Relaxed crystal structures

Ti2TaSb (P42/mmc), relaxed in r2SCAN:
{"group": "P4_2/mmc", "cell": {"a": 5.219, "c": 5.277}, "sites": [["Ta", "2e", 0, 0, 0.25], ["Ti", "4k", 0.246, 0.5, 0.5], ["Sb", "2c", 0, 0.5, 0]]}

Ta6AlSn (Pm-3), relaxed in r2SCAN:
{"group": "Pm-3", "cell": {"a": 5.241}, "sites": [["Ta", "6f", 0.2463, 0, 0.5], ["Al", "1a", 0, 0, 0], ["Sn", "1b", 0.5, 0.5, 0.5]]}

Ta6SnGe (Pm-3), relaxed in r2SCAN:
{"group": "Pm-3", "cell": {"a": 5.223}, "sites": [["Ta", "6f", 0.2476, 0, 0.5], ["Ge", "1a", 0, 0, 0], ["Sn", "1b", 0.5, 0.5, 0.5]]}

Ta5NbSn2 (P-4m2), relaxed in r2SCAN:
{"group": "P-4m2", "cell": {"a": 5.314, "c": 5.258}, "sites": [["Nb", "1a", 0, 0, 0], ["Ta", "1d", 0, 0, 0.5], ["Ta", "4k", 0.2525, 0.5, 0.2515], ["Sn", "2g", 0, 0.5, 0.7517]]}

Ta2Nb4InSn (Pmmm), relaxed in PBEsol:
{"group": "Pmmm", "cell": {"a": 5.214, "b": 5.226, "c": 5.348}, "sites": [["In", "1a", 0, 0, 0], ["Sn", "1h", 0.5, 0.5, 0.5], ["Nb", "2j", 0.2442, 0, 0.5], ["Nb", "2o", 0.5, 0.2603, 0], ["Ta", "2r", 0, 0.5, 0.2502]]}

TaNb2Sn (Cmcm), relaxed in r2SCAN:
{"group": "Cmcm", "cell": {"a": 6.348, "b": 9.81, "c": 4.804}, "sites": [["Ta", "4c", 0, 0.1325, 0.25], ["Nb", "8g", 0.2526, 0.3973, 0.25], ["Sn", "4c", 0, 0.6527, 0.25]]}
